Relaxed structures from a DFT study of the intrinsic stacking fault on (111) in a random fcc Al0.917Si0.083 alloy

They can include metastable forms and reference structures, such as a clean host or a free molecule. Learned potentials proposed many of the starting structures, and made any amorphous part.

The alloy (Al66Si6), relaxed in r2SCAN:
72
Lattice="8.4383 -4.8719 0 0 9.7437 0 -1.4064 0.812 13.8819" pbc="T T T"
Al 1.411 -0.814 1.14
Al 6.978 -0.805 1.11
Al -0.009 1.63 1.138
Al 2.814 1.619 1.125
Al 5.599 1.596 1.106
Al 1.398 4.062 1.131
Al 4.212 4.07 1.132
Al 7.021 4.068 1.136
Al -0.012 6.493 1.135
Al 5.592 -3.212 1.16
Si 4.174 -0.807 1.156
Al 2.828 6.523 1.18
Al 2.824 -0.028 3.447
Al 5.599 -0.03 3.436
Al 7.012 -2.439 3.455
Al 1.409 2.427 3.463
Al 4.211 2.423 3.455
Al 7.018 2.424 3.452
Al -0.011 4.859 3.454
Al 2.813 4.856 3.47
Al 5.61 4.865 3.463
Al 1.409 7.297 3.468
Si 4.221 7.279 3.528
Al -0.008 9.736 3.456
Al 5.625 -1.627 5.764
Al 1.418 0.818 5.753
Al 4.218 0.812 5.761
Al 7.02 0.809 5.759
Al 0.017 3.246 5.755
Si 2.828 3.227 5.752
Al 5.609 3.236 5.758
Al 1.415 5.665 5.764
Al 4.213 5.673 5.758
Al 7.03 5.682 5.764
Al -0.005 8.112 5.759
Al 2.818 8.115 5.761
Al 5.628 -3.246 8.065
Al 1.414 -0.809 8.064
Al 4.229 -0.796 8.066
Al 7.037 -0.8 8.063
Al 0.016 1.631 8.069
Al 2.823 1.633 8.057
Si 5.61 1.634 8.062
Al 1.425 4.044 8.06
Al 4.219 4.045 8.054
Al 7.024 4.051 8.062
Al -0.007 6.492 8.063
Al 2.817 6.491 8.066
Si 1.426 2.428 10.336
Al 4.223 2.437 10.348
Al 4.224 -2.43 10.365
Al 7.054 -2.431 10.362
Al 0.017 0.019 10.372
Al 2.819 0.021 10.368
Al 5.629 0.017 10.359
Al 7.036 2.437 10.35
Al 0.014 4.864 10.357
Al 2.814 4.862 10.364
Al 5.628 4.873 10.363
Al 1.419 7.312 10.37
Si 4.219 0.842 12.624
Al 7.038 -4.048 12.684
Al 2.832 -1.579 12.712
Al 5.618 -1.6 12.678
Al 1.449 0.822 12.699
Al 7.024 0.816 12.681
Al 0.02 3.246 12.664
Al 2.818 3.238 12.657
Al 5.624 3.244 12.679
Al 1.413 5.689 12.686
Al 4.224 5.697 12.691
Al 0.013 8.126 12.686

The alloy (Al66Si6), relaxed in r2SCAN:
72
Lattice="8.4383 -4.8719 0 0 9.7437 0 0 -1.624 13.8792" pbc="T T T"
Al 7.02 -4.068 1.132
Si 5.63 -1.673 1.142
Al 2.827 -1.626 1.114
Al 8.423 -1.631 1.104
Al 1.411 0.808 1.116
Al 4.25 0.764 1.088
Al 6.995 0.763 1.083
Al 2.817 3.238 1.118
Al 5.621 3.238 1.122
Al 8.431 3.24 1.11
Al 1.401 5.68 1.11
Al 4.229 5.68 1.125
Al 8.43 -4.878 3.449
Al 4.236 -2.445 3.446
Al 7.025 -2.448 3.437
Al 5.618 -0.008 3.45
Al 8.436 -0.008 3.437
Al 7.02 2.441 3.442
Al 2.835 4.865 3.446
Al 1.407 7.302 3.446
Al 2.834 0.001 3.454
Al 1.417 2.427 3.456
Al 4.233 2.428 3.455
Si 5.643 4.883 3.494
Al 7.039 -4.061 5.765
Al 2.82 -1.615 5.766
Al 5.628 -1.616 5.772
Al 8.437 -1.625 5.773
Al 1.43 0.808 5.772
Si 4.231 0.78 5.799
Al 7.022 0.804 5.763
Al 2.831 3.226 5.776
Al 5.621 3.235 5.762
Al 1.407 5.677 5.764
Al 4.226 5.682 5.761
Al 0.006 8.119 5.775
Si 7.014 -0.803 8.036
Al 5.634 -3.229 8.064
Al 1.417 -0.803 8.081
Al 4.226 -0.8 8.071
Al 0.002 1.635 8.067
Al 2.821 1.608 8.078
Al 5.616 1.61 8.057
Al 8.429 1.614 8.066
Al 1.396 4.059 8.066
Al 4.22 4.062 8.07
Al 7.03 4.063 8.07
Al 2.816 6.506 8.064
Al 4.219 -2.412 10.364
Al 7.024 -2.417 10.355
Al 0.005 0.01 10.383
Si 2.816 0 10.389
Al 5.614 -0.003 10.358
Al 8.424 0.001 10.357
Al 1.406 2.433 10.367
Al 4.21 2.427 10.377
Al 7.024 2.433 10.373
Al 2.815 4.883 10.382
Al 5.624 4.881 10.377
Al 1.411 7.327 10.373
Si 5.602 -1.565 12.581
Al 7.003 -4.017 12.689
Al 2.819 -1.612 12.665
Al 8.419 -1.616 12.663
Al 1.41 0.816 12.664
Al 4.214 0.816 12.662
Al 7.024 0.815 12.672
Al 2.809 3.26 12.676
Al 5.621 3.259 12.682
Al 8.436 3.266 12.678
Al 1.399 5.692 12.666
Al 4.238 5.723 12.699

The alloy (Al66Si6), relaxed in r2SCAN:
72
Lattice="8.4383 -4.8719 0 0 9.7437 0 1.4064 0.812 13.8835" pbc="T T T"
Si 5.619 -1.611 1.054
Al 8.422 -1.628 1.094
Al 1.408 0.81 1.1
Al 4.232 0.795 1.085
Al 7.01 0.792 1.09
Al 2.809 3.245 1.104
Al 5.619 3.243 1.106
Al 8.433 3.248 1.104
Al 1.398 5.678 1.103
Al 4.23 5.696 1.115
Al 7.012 5.7 1.12
Al 2.824 8.119 1.096
Al 8.418 -3.257 3.424
Al 4.246 -0.855 3.398
Al 7.007 -0.854 3.405
Al 2.82 1.613 3.419
Al 5.627 1.611 3.432
Al 8.432 1.609 3.423
Al 7.017 4.05 3.442
Al 1.398 4.051 3.427
Al 4.233 4.054 3.434
Al 2.829 6.486 3.427
Si 5.628 6.473 3.394
Al 1.41 8.922 3.427
Al 5.627 -1.637 5.74
Al 7.024 5.671 5.75
Al 8.437 -1.621 5.757
Al 1.414 0.813 5.765
Al 4.236 0.829 5.753
Al 7.031 0.83 5.768
Al 2.836 3.249 5.756
Al 8.43 3.236 5.771
Si 5.653 3.254 5.782
Al 1.393 5.685 5.778
Al 4.239 5.667 5.752
Al 2.823 8.115 5.752
Al 8.44 -3.243 8.075
Al 4.229 -0.803 8.075
Al 7.039 -0.791 8.074
Al 2.827 1.637 8.086
Al 5.636 1.638 8.081
Si 8.43 1.639 8.101
Al 1.404 4.075 8.086
Al 4.229 4.055 8.076
Al 7.035 4.052 8.077
Al 2.801 6.499 8.075
Al 5.629 6.499 8.073
Al 1.405 8.928 8.08
Al 7.032 -2.423 10.377
Al 2.819 0.014 10.377
Al 5.63 0.018 10.376
Al 8.424 0.018 10.376
Al 1.417 2.443 10.383
Si 4.241 2.424 10.385
Al 7.024 2.432 10.384
Al 2.813 4.864 10.372
Al 5.62 4.86 10.377
Al 8.435 4.874 10.378
Al 1.391 7.304 10.374
Al 4.221 7.312 10.38
Al 5.64 -1.597 12.687
Al 8.419 -1.596 12.683
Al 1.402 0.823 12.692
Al 4.233 0.822 12.675
Si 7.013 0.835 12.676
Al 2.816 3.247 12.672
Al 5.624 3.245 12.677
Al 8.425 3.242 12.684
Al 1.382 5.686 12.679
Al 4.219 5.688 12.69
Al 7.028 5.696 12.687
Al 2.809 8.122 12.679

The alloy (Al66Si6), relaxed in r2SCAN:
72
Lattice="8.4383 -4.8719 0 0 9.7437 0 -1.4064 0.812 13.8857" pbc="T T T"
Al 7.016 -4.05 1.116
Al 2.827 -1.622 1.109
Si 5.615 -1.643 1.139
Al 1.404 0.81 1.111
Al 4.234 0.789 1.093
Al 7.001 0.785 1.095
Al -0.023 3.244 1.106
Al 2.812 3.242 1.108
Al 5.62 3.243 1.105
Al 1.401 5.683 1.112
Al 4.229 5.695 1.119
Al -0.005 8.119 1.111
Si 5.62 -3.238 3.354
Al 4.228 -0.828 3.408
Al 7.007 -0.834 3.415
Al -0.03 1.616 3.415
Al 2.808 1.619 3.404
Al 5.616 1.607 3.416
Al 1.392 4.057 3.404
Al 4.217 4.058 3.416
Al 7.013 4.054 3.414
Al -0.015 6.489 3.41
Al 2.821 6.496 3.415
Al 1.395 8.926 3.416
Al 7.015 -2.444 5.729
Al 2.818 0.013 5.725
Al 1.407 2.437 5.733
Si 4.174 2.445 5.673
Al -0.009 4.872 5.733
Al 2.814 4.862 5.729
Al 5.611 4.87 5.704
Al 1.397 7.309 5.735
Al 4.226 7.302 5.721
Al -0.012 9.745 5.733
Al 5.606 0.028 5.759
Al 6.971 2.426 5.764
Al 2.864 1.632 8.046
Al 4.246 4.014 8.036
Al 1.42 -0.806 8.074
Al 4.239 -0.797 8.064
Al 7.046 -0.81 8.078
Al 0.024 1.629 8.081
Si 5.671 1.615 8.132
Al 1.428 4.036 8.089
Al 7.03 4.049 8.067
Al 0.004 6.493 8.072
Al 2.828 6.495 8.065
Al 5.632 6.49 8.063
Al 4.229 -2.425 10.391
Al 7.047 -2.433 10.396
Al 0.017 0.017 10.389
Al 2.822 0.023 10.386
Al 5.628 0.009 10.385
Si 1.432 2.434 10.429
Al 4.212 2.433 10.388
Al 7.036 2.436 10.385
Al 0.021 4.861 10.399
Al 2.824 4.868 10.384
Al 5.627 4.871 10.384
Al 1.422 7.317 10.394
Al 7.031 -4.048 12.694
Al 2.838 -1.591 12.703
Al 5.602 -1.592 12.702
Al 1.424 0.821 12.687
Si 4.203 0.841 12.659
Al 7.013 0.814 12.686
Al 0.003 3.247 12.687
Al 2.811 3.248 12.683
Al 5.619 3.244 12.686
Al 1.41 5.691 12.695
Al 4.222 5.698 12.69
Al 0.008 8.126 12.69

The alloy (Al66Si6), relaxed in r2SCAN:
72
Lattice="8.4383 -4.8719 0 0 9.7437 0 0 -1.624 13.878" pbc="T T T"
Al 7.014 -4.035 1.131
Al 2.833 -1.621 1.117
Si 5.629 -1.615 1.112
Al 8.425 -1.622 1.115
Al 1.407 0.814 1.12
Al 4.235 0.795 1.107
Al 7.014 0.793 1.106
Al 2.818 3.244 1.119
Al 5.625 3.248 1.115
Al 8.436 3.248 1.117
Al 1.409 5.683 1.117
Al 4.244 5.702 1.139
Al 8.426 -3.25 3.427
Si 5.633 -3.246 3.443
Al 1.412 -0.816 3.427
Al 4.241 -0.834 3.416
Al 7.013 -0.836 3.41
Al 2.823 1.618 3.422
Al 5.621 1.61 3.423
Al 8.435 1.614 3.415
Al 1.408 4.05 3.425
Al 4.227 4.05 3.426
Al 7.023 4.061 3.424
Al 2.833 6.489 3.43
Al 4.222 -2.441 5.726
Al 7.026 -2.44 5.718
Al 0 0.003 5.728
Al 2.823 0.003 5.726
Al 5.623 -0.003 5.725
Al 8.434 -0.006 5.723
Al 1.422 2.428 5.727
Si 4.224 2.408 5.696
Al 7.021 2.429 5.721
Al 2.829 4.851 5.72
Al 5.62 4.864 5.714
Al 1.409 7.302 5.723
Al 7.029 -4.058 8.047
Al 8.426 -1.61 8.039
Al 4.229 0.812 8.045
Si 7.021 0.82 8.001
Al 2.825 3.232 8.031
Al 5.623 3.228 8.02
Al 8.431 3.238 8.042
Al 1.387 5.677 8.042
Al 4.217 5.676 8.045
Al 2.814 -1.616 8.055
Al 5.631 -1.606 8.051
Al 1.418 0.807 8.058
Al 4.215 -2.413 10.389
Al 7.018 -2.42 10.386
Al 0.014 0.008 10.385
Si 2.812 -0.007 10.417
Al 5.611 0.001 10.375
Al 8.426 0.004 10.362
Al 1.419 2.424 10.374
Al 4.213 2.421 10.374
Al 7.026 2.431 10.358
Al 2.815 4.872 10.381
Al 5.625 4.882 10.376
Al 1.41 7.323 10.375
Al 7.008 -4.024 12.712
Al 2.821 -1.619 12.691
Si 5.609 -1.601 12.711
Al 8.422 -1.617 12.688
Al 1.408 0.818 12.688
Al 4.221 0.813 12.694
Al 7.026 0.816 12.686
Al 2.819 3.256 12.707
Al 5.63 3.267 12.695
Al 8.43 3.261 12.703
Al 1.407 5.685 12.694
Al 4.236 5.712 12.705

The alloy (Al66Si6), relaxed in r2SCAN:
72
Lattice="8.4383 -4.8719 0 0 9.7437 0 1.4064 0.812 13.8833" pbc="T T T"
Al 8.431 -1.624 1.125
Al 1.411 0.817 1.12
Al 4.237 0.797 1.109
Al 7.02 0.798 1.121
Al 2.817 3.249 1.124
Al 5.622 3.249 1.127
Al 8.439 3.252 1.124
Al 1.414 5.688 1.127
Al 4.241 5.697 1.149
Al 7.021 5.699 1.138
Al 2.835 8.123 1.125
Si 5.635 -1.638 1.163
Al 8.427 -3.246 3.426
Al 4.238 -0.828 3.422
Al 7.017 -0.834 3.422
Al 2.822 1.621 3.422
Al 5.617 1.611 3.434
Al 8.434 1.615 3.423
Al 1.413 4.052 3.43
Al 4.227 4.05 3.437
Al 7.018 4.062 3.428
Al 2.833 6.492 3.431
Si 5.631 6.496 3.429
Al 1.408 8.931 3.425
Al 7.028 -2.439 5.73
Al 2.823 0.014 5.728
Al 5.628 -0.002 5.736
Al 8.432 -0.003 5.731
Al 1.425 2.432 5.734
Si 4.233 2.41 5.748
Al 7.017 2.424 5.732
Al 2.829 4.855 5.737
Al 5.618 4.866 5.722
Al 8.433 4.872 5.735
Al 1.407 7.302 5.731
Al 4.23 7.305 5.73
Al 5.633 -1.615 8.038
Al 8.424 -1.617 8.025
Al 1.408 0.815 8.041
Al 4.227 0.819 8.036
Si 7.014 0.817 7.986
Al 2.815 3.237 8.033
Al 5.617 3.23 8.019
Al 8.425 3.23 8.033
Al 1.389 5.686 8.034
Al 4.216 5.679 8.037
Al 7.026 5.68 8.036
Al 2.815 8.121 8.025
Si 2.785 1.627 10.32
Al 5.622 1.617 10.349
Al 1.397 4.054 10.35
Al 7.024 4.054 10.346
Al 8.447 -3.245 10.357
Al 4.218 -0.783 10.35
Al 7.029 -0.784 10.354
Al 8.412 1.616 10.353
Al 4.202 4.039 10.353
Al 2.813 6.501 10.354
Al 5.621 6.499 10.361
Al 1.412 8.946 10.353
Al 5.657 -1.585 12.703
Al 8.418 -1.592 12.705
Al 1.414 0.826 12.681
Al 4.237 0.823 12.67
Si 7.048 0.809 12.731
Al 2.808 3.247 12.672
Al 5.632 3.237 12.68
Al 8.427 3.244 12.685
Al 1.387 5.692 12.685
Al 4.225 5.696 12.696
Al 7.033 5.699 12.692
Al 2.821 8.132 12.69

The alloy (Al66Si6), relaxed in r2SCAN:
72
Lattice="8.4382 -4.8718 0 0 9.7436 0 -1.4064 0.812 13.8791" pbc="T T T"
Al 5.636 -3.249 1.128
Al 4.217 -0.822 1.125
Al 7.038 -0.821 1.132
Al 2.808 1.611 1.137
Al 5.631 1.627 1.14
Al 1.407 4.054 1.134
Al 4.23 4.063 1.14
Al 0.014 6.505 1.146
Al 2.825 6.502 1.119
Si 1.447 8.903 1.108
Al 0.026 1.573 1.163
Al 7.093 4.067 1.168
Al 4.211 -2.427 3.447
Al 2.77 0.003 3.43
Al 1.384 7.355 3.441
Al 7.031 -2.429 3.468
Si -0.039 0.05 3.549
Al 5.617 0.009 3.454
Al 1.393 2.436 3.464
Al 4.215 2.446 3.464
Al 7.035 2.456 3.467
Al -0.006 4.871 3.465
Al 2.799 4.883 3.452
Al 5.627 4.88 3.457
Al 4.208 0.815 5.747
Si -0.001 3.245 5.741
Al 1.395 5.684 5.746
Al 7.04 -4.051 5.771
Al 2.806 -1.618 5.753
Al 5.638 -1.62 5.752
Al 1.386 0.824 5.766
Al 7.034 0.811 5.762
Al 2.794 3.254 5.757
Al 5.632 3.261 5.773
Al 4.225 5.689 5.756
Al -0.012 8.136 5.774
Al 1.393 4.055 8.048
Al 5.642 -3.247 8.072
Al 4.217 -0.812 8.059
Al 7.041 -0.827 8.051
Al -0.013 1.624 8.059
Al 2.803 1.626 8.066
Al 5.631 1.633 8.063
Al 4.232 4.063 8.063
Si 7.033 4.08 8.093
Al -0.01 6.5 8.062
Al 2.811 6.499 8.06
Al 1.385 8.934 8.066
Si 7.053 -2.462 10.33
Al 4.233 -2.438 10.367
Al 2.81 -0.007 10.368
Al 5.636 -0.027 10.353
Al 1.395 2.434 10.363
Al 4.225 2.432 10.366
Al 7.033 2.436 10.356
Al -0.009 4.849 10.358
Al 2.81 4.866 10.354
Al 5.637 4.877 10.366
Al 1.404 7.301 10.365
Al -0.008 9.745 10.357
Si 2.795 8.11 12.636
Al 7.042 -4.057 12.68
Al 5.626 -1.64 12.674
Al 1.406 0.793 12.683
Al 4.214 0.789 12.684
Al 7.034 0.799 12.673
Al -0.012 3.23 12.675
Al 2.818 3.244 12.683
Al 5.633 3.245 12.692
Al 1.416 5.688 12.68
Al 4.221 5.696 12.688
Al 0.014 8.12 12.692

The alloy (Al66Si6), relaxed in r2SCAN:
72
Lattice="8.4382 -4.8718 0 0 9.7436 0 0 -1.6239 13.8817" pbc="T T T"
Al 7.027 -4.049 1.116
Si 2.831 -1.582 1.092
Al 5.594 -1.623 1.068
Al 1.41 0.809 1.123
Al 4.218 0.807 1.109
Al 7.04 0.821 1.113
Al 0.002 3.256 1.117
Al 2.812 3.258 1.11
Al 5.624 3.261 1.112
Al 1.427 5.734 1.138
Al 4.205 5.731 1.088
Al 0.037 8.129 1.142
Al 4.171 -2.43 3.418
Al 7.024 -2.439 3.444
Al 2.783 -0.032 3.431
Al 5.614 -0.008 3.444
Al 4.206 2.436 3.446
Al 0 4.881 3.449
Al 5.611 4.875 3.439
Al 0.006 -0.01 3.473
Al 1.398 2.418 3.466
Al 7.036 2.435 3.451
Al 2.796 4.891 3.451
Si 1.381 7.323 3.506
Al 7.04 -4.066 5.766
Al 2.791 -1.619 5.762
Al 5.616 -1.633 5.76
Si 1.403 0.791 5.794
Al 4.194 0.806 5.758
Al 7.029 0.809 5.78
Al -0.001 3.232 5.773
Al 2.798 3.231 5.768
Al 5.623 3.247 5.767
Al 8.435 3.245 5.782
Al 1.39 5.69 5.771
Al 4.211 5.682 5.765
Al 5.627 -3.254 8.064
Al 1.394 -0.816 8.073
Al 4.213 -0.817 8.066
Al 7.038 -0.808 8.066
Al 0.005 1.599 8.07
Al 2.799 1.613 8.061
Al 5.637 1.626 8.067
Al 1.393 4.061 8.067
Al 4.217 4.059 8.065
Al 7.045 4.052 8.076
Si -0.001 6.514 8.067
Al 2.794 6.495 8.064
Al 7.044 -2.452 10.366
Al 4.221 -2.443 10.369
Si 0.01 -0.024 10.378
Al 2.802 -0.007 10.377
Al 5.635 0 10.371
Al 1.4 2.42 10.375
Al 4.222 2.437 10.366
Al 7.051 2.444 10.372
Al 0.008 4.881 10.371
Al 2.816 4.871 10.366
Al 5.638 4.871 10.372
Al 1.407 7.308 10.369
Si 4.243 5.668 12.602
Al 7.045 -4.068 12.66
Al 2.831 -1.648 12.683
Al 5.633 -1.632 12.662
Al 1.412 0.805 12.666
Al 4.23 0.815 12.674
Al 7.049 0.818 12.677
Al 0.017 3.251 12.676
Al 2.825 3.264 12.674
Al 5.639 3.258 12.667
Al 1.445 5.692 12.694
Al 0.015 8.12 12.675

The alloy (Al66Si6), relaxed in r2SCAN:
72
Lattice="8.4382 -4.8718 0 0 9.7436 0 1.4064 0.812 13.8832" pbc="T T T"
Al 5.603 -1.636 1.078
Al 8.435 -1.627 1.103
Al 1.411 0.789 1.118
Al 4.205 0.795 1.102
Al 7.024 0.808 1.1
Al 2.805 3.246 1.107
Al 5.622 3.249 1.103
Al 8.456 3.251 1.106
Al 1.41 5.69 1.101
Al 4.211 5.701 1.089
Al 7.033 5.687 1.1
Si 2.82 8.105 1.064
Al 8.445 -3.259 3.43
Al 4.17 -0.819 3.407
Al 7.019 -0.811 3.414
Al 2.794 1.614 3.44
Al 5.611 1.623 3.42
Al 8.441 1.645 3.425
Al 1.41 4.063 3.438
Al 4.204 4.06 3.43
Al 7.041 4.067 3.425
Al 2.795 6.529 3.405
Al 5.612 6.502 3.418
Si 1.401 8.916 3.379
Al 5.624 -1.619 5.749
Al 8.465 -1.619 5.757
Al 1.414 0.811 5.761
Al 4.195 0.827 5.76
Al 7.028 0.815 5.756
Si 2.824 3.273 5.79
Al 5.61 3.25 5.757
Al 8.459 3.267 5.758
Al 1.416 5.689 5.76
Al 4.213 5.677 5.753
Al 7.041 5.688 5.764
Al 2.79 8.136 5.756
Al 8.458 -3.249 8.091
Al 4.207 -0.814 8.073
Al 7.037 -0.812 8.073
Al 2.802 1.621 8.074
Al 5.623 1.623 8.086
Al 8.445 1.641 8.076
Al 1.415 4.052 8.078
Al 4.216 4.06 8.069
Al 7.054 4.062 8.077
Al 2.814 6.512 8.085
Al 5.632 6.499 8.074
Si 1.411 8.949 8.125
Al 7.04 -2.432 10.388
Al 2.814 -0.003 10.374
Al 5.622 -0.011 10.38
Al 8.445 -0.023 10.373
Si 1.422 2.411 10.362
Al 4.202 2.434 10.382
Al 7.036 2.433 10.379
Al 2.807 4.854 10.376
Al 5.628 4.876 10.375
Al 8.456 4.879 10.378
Al 1.412 7.312 10.379
Al 4.224 7.31 10.38
Si 5.623 -1.629 12.681
Al 8.443 -1.635 12.673
Al 1.421 0.813 12.676
Al 4.224 0.788 12.688
Al 7.025 0.793 12.679
Al 2.811 3.238 12.688
Al 5.625 3.246 12.685
Al 8.448 3.247 12.687
Al 1.41 5.674 12.68
Al 4.223 5.694 12.684
Al 7.036 5.697 12.682
Al 2.839 8.122 12.688

The alloy (Al66Si6), relaxed in r2SCAN:
72
Lattice="8.4382 -4.8718 0 0 9.7436 0 -1.4064 0.812 13.8778" pbc="T T T"
Al 7.032 -4.059 1.116
Al 5.597 -1.636 1.092
Al 1.413 0.79 1.125
Al 4.207 0.796 1.114
Al 7.031 0.81 1.114
Al 0 3.241 1.113
Al 2.811 3.248 1.111
Al 5.626 3.25 1.115
Al 1.411 5.696 1.117
Al 4.207 5.712 1.1
Al 0.025 8.126 1.125
Si 2.803 8.121 1.12
Si 1.395 -0.786 3.398
Al 4.187 -0.813 3.404
Al 7.022 -0.813 3.402
Al -0.002 1.623 3.416
Al 2.804 1.619 3.418
Al 5.625 1.624 3.415
Al 1.401 4.061 3.422
Al 4.212 4.073 3.407
Al 7.032 4.066 3.423
Al 0.002 6.513 3.421
Al 2.793 6.534 3.397
Al 5.607 6.501 3.414
Al 4.21 -2.43 5.733
Al 7.048 -2.438 5.736
Al 0.006 0.013 5.734
Al 2.795 0.015 5.72
Al 5.624 -0.002 5.728
Si 1.413 2.433 5.692
Al 4.204 2.441 5.734
Al 7.035 2.448 5.747
Al 0.004 4.855 5.736
Al 2.799 4.864 5.725
Al 1.4 7.327 5.723
Al 5.632 4.874 5.752
Al 5.644 -3.256 8.089
Al 4.226 -0.814 8.064
Al 7.039 -0.831 8.079
Al -0.005 1.615 8.065
Al 2.805 1.627 8.054
Al 5.641 1.637 8.068
Al 1.405 4.047 8.051
Al 4.232 4.061 8.068
Si 7.03 4.073 8.108
Al -0.006 6.514 8.07
Al 2.812 6.499 8.062
Al 1.388 8.936 8.058
Si 7.053 -2.454 10.414
Al 4.228 -2.435 10.395
Al 0.004 0.001 10.384
Al 2.816 -0.005 10.383
Al 5.636 -0.024 10.389
Al 1.399 2.429 10.384
Al 4.223 2.431 10.386
Al 7.039 2.437 10.386
Al -0.001 4.854 10.383
Al 2.81 4.874 10.382
Al 5.637 4.877 10.388
Al 1.413 7.311 10.391
Al 7.046 -4.062 12.686
Al 5.63 -1.636 12.683
Al 1.414 0.782 12.693
Al 4.215 0.791 12.679
Al 7.039 0.806 12.684
Al 0 3.236 12.687
Al 2.813 3.241 12.683
Al 5.636 3.246 12.694
Al 1.414 5.693 12.682
Al 4.223 5.691 12.685
Al 0.031 8.124 12.699
Si 2.807 8.114 12.666

The alloy (Al66Si6), relaxed in r2SCAN:
72
Lattice="8.4382 -4.8718 0 0 9.7436 0 0 -1.6239 13.8855" pbc="T T T"
Al 7.039 -4.057 1.12
Si 2.834 -1.624 1.086
Al 5.611 -1.626 1.106
Al 1.419 0.787 1.132
Al 4.211 0.801 1.116
Al 7.036 0.816 1.113
Al 0.006 3.246 1.117
Al 2.816 3.249 1.113
Al 5.629 3.251 1.114
Al 1.422 5.702 1.119
Al 4.218 5.703 1.109
Al 0.039 8.133 1.13
Al 5.612 -3.243 3.42
Al 4.178 -0.818 3.407
Al 7.024 -0.812 3.415
Al 0.001 1.625 3.427
Al 2.796 1.613 3.423
Al 5.616 1.62 3.421
Al 1.406 4.056 3.424
Al 4.21 4.066 3.417
Al 7.038 4.063 3.425
Al 0.008 6.513 3.425
Al 2.797 6.532 3.409
Si 1.39 -0.783 3.452
Al 4.205 -2.439 5.719
Al 7.03 -2.447 5.727
Al 0.007 0.005 5.723
Al 2.788 0.004 5.724
Al 5.609 -0.009 5.716
Al 8.437 -0.023 5.712
Si 1.396 2.413 5.682
Al 4.196 2.43 5.722
Al 7.03 2.432 5.726
Al 2.802 4.86 5.715
Al 5.626 4.87 5.726
Al 1.397 7.31 5.725
Al 2.789 -1.633 8.046
Al 5.618 -1.638 8.046
Al 4.207 0.803 8.036
Al 7.032 0.807 8.038
Al 0.01 3.218 8.022
Al 2.796 3.229 8.029
Al 5.636 3.244 8.043
Si 8.423 3.204 7.979
Al 1.398 5.672 8.032
Al 4.221 5.676 8.048
Al 7.058 -4.106 8.075
Al 1.374 0.772 8.065
Al 7.071 2.484 10.347
Al 4.221 -2.445 10.389
Al 7.04 -2.441 10.382
Si 0.015 0.044 10.437
Al 2.799 0.002 10.386
Al 5.629 0.009 10.376
Al 1.405 2.436 10.377
Al 4.224 2.447 10.377
Al 0.004 4.88 10.377
Al 2.828 4.882 10.381
Al 5.634 4.884 10.407
Al 1.392 7.338 10.352
Al 7.034 -4.059 12.695
Al 2.823 -1.64 12.702
Al 5.621 -1.631 12.695
Al 1.414 0.814 12.706
Al 4.23 0.819 12.695
Al 7.045 0.822 12.7
Al 0.01 3.259 12.706
Al 2.834 3.27 12.695
Al 5.64 3.262 12.697
Al 1.438 5.695 12.696
Al 0.02 8.12 12.695
Si 4.213 5.694 12.756

The alloy (Al66Si6), relaxed in r2SCAN:
72
Lattice="8.4382 -4.8718 0 0 9.7436 0 1.4064 0.812 13.8833" pbc="T T T"
Al 5.61 -1.627 1.112
Al 8.442 -1.622 1.122
Al 1.415 0.792 1.142
Al 4.214 0.802 1.131
Al 7.041 0.816 1.123
Al 2.814 3.246 1.126
Al 5.628 3.252 1.122
Al 8.466 3.257 1.137
Al 1.418 5.695 1.132
Al 4.215 5.709 1.107
Al 7.039 5.687 1.121
Si 2.804 8.132 1.173
Al 8.441 -3.248 3.433
Al 4.188 -0.811 3.423
Al 7.029 -0.81 3.42
Al 2.798 1.617 3.435
Al 5.625 1.628 3.431
Al 8.449 1.646 3.432
Al 1.406 4.056 3.438
Al 4.212 4.069 3.418
Al 7.043 4.068 3.426
Al 2.799 6.527 3.427
Al 5.617 6.505 3.423
Si 1.396 8.959 3.435
Al 7.045 -2.437 5.733
Al 2.795 0.005 5.734
Al 5.621 0.001 5.73
Al 8.445 -0.004 5.738
Si 1.406 2.411 5.725
Al 4.204 2.437 5.733
Al 7.042 2.448 5.736
Al 2.801 4.866 5.727
Al 5.625 4.876 5.732
Al 8.446 4.877 5.727
Al 1.398 7.329 5.734
Al 4.208 7.314 5.733
Al 5.621 -1.625 8.038
Al 8.438 -1.634 8.034
Al 1.389 0.81 8.029
Al 4.206 0.808 8.035
Al 7.035 0.823 8.036
Al 2.795 3.242 8.024
Al 5.63 3.247 8.031
Si 8.429 3.263 8.009
Al 1.394 5.694 8.025
Al 4.214 5.684 8.035
Al 7.037 5.677 8.033
Al 2.791 8.124 8.036
Si 8.419 -3.269 10.328
Al 8.443 1.636 10.332
Al 4.214 4.053 10.346
Al 7.046 4.061 10.339
Al 1.391 8.941 10.342
Al 4.229 -0.82 10.37
Al 7.036 -0.838 10.358
Al 2.79 1.618 10.357
Al 5.625 1.613 10.358
Al 1.394 4.04 10.354
Al 2.811 6.498 10.353
Al 5.641 6.496 10.36
Si 5.644 -1.638 12.716
Al 8.437 -1.639 12.676
Al 1.416 0.804 12.678
Al 4.243 0.767 12.712
Al 7.032 0.793 12.683
Al 2.819 3.236 12.691
Al 5.632 3.24 12.683
Al 8.454 3.246 12.687
Al 1.418 5.686 12.683
Al 4.237 5.697 12.686
Al 7.048 5.692 12.668
Al 2.862 8.12 12.705
